Computed properties of BaZrAs2 (P63/mmc)

This crystal was derived from BaHfAs2 (P63/mmc; itself a constructed crystal) by replacing Hf by Zr.

The geometry is from r2SCAN (VASP, 520 eV cutoff) under symmetry constraints. Values from PBEsol (GPAW), the machine-learned potential SevenNet-l3i5 and vdW-DF2 (VASP) follow a separate relaxation.

Computing times, on virtual CPUs of a shared AMD EPYC server
Method | k-points | One run
r2SCAN (VASP) | 11×11×3 | not given
r2SCAN (GPAW) | 11×11×3 | 3.1 min on 6 CPUs
PBEsol (GPAW) | 11×11×3 | 4.5 min on 2 CPUs
vdW-DF2 (VASP) | 11×11×3 | not given
HSE06 (VASP) | 10×10×2 | not given
SevenNet-l3i5 | n/a | under 1 s on 1 CPU
One run is the wall time to compute the 8-atom cell from scratch, at fixed geometry with those k-points, plus any analysis of its bands, orbitals and charges, which differs between methods. HSE06 (VASP) takes its exact exchange from every second k-point along each axis.

vdW-DF2 is the second nonlocal van der Waals functional, made for molecules. The density of states is a broadened average over interpolated bands, and can be 20% or more from the value at the Fermi level itself.

The crystal is hexagonal (P63/mmc). Its primitive cell in POSCAR format:
BaZrAs2
1.0
4.088 0 0
-2.044 3.5403 0
0 0 14.8172
As Ba Zr
4 2 2
Direct
0.3333 0.6667 0.6
0.6667 0.3333 0.4
0.6667 0.3333 0.1
0.3333 0.6667 0.9
0.3333 0.6667 0.25
0.6667 0.3333 0.75
0 0 0
0 0 0.5

At 0 K, SevenNet-l3i5 finds no imaginary vibration in a supercell of 32 atoms.

Method | Formation energy (eV/atom) | Volume per atom (Å³) | Bulk modulus (GPa) | Density of states at E_F (states/eV per atom)
r2SCAN | −1.344 | 26.81 | n/a | 0.15
PBEsol | −1.120 | 25.77 | n/a | 0.21
SevenNet-l3i5 | −1.098 | 27.36 | 67 | n/a
vdW-DF2 | −1.117 | 29.17 | n/a | 0.18

It has no band gap in r2SCAN, and the states at the Fermi level are mainly As p and Zr d. It has none in HSE06 either.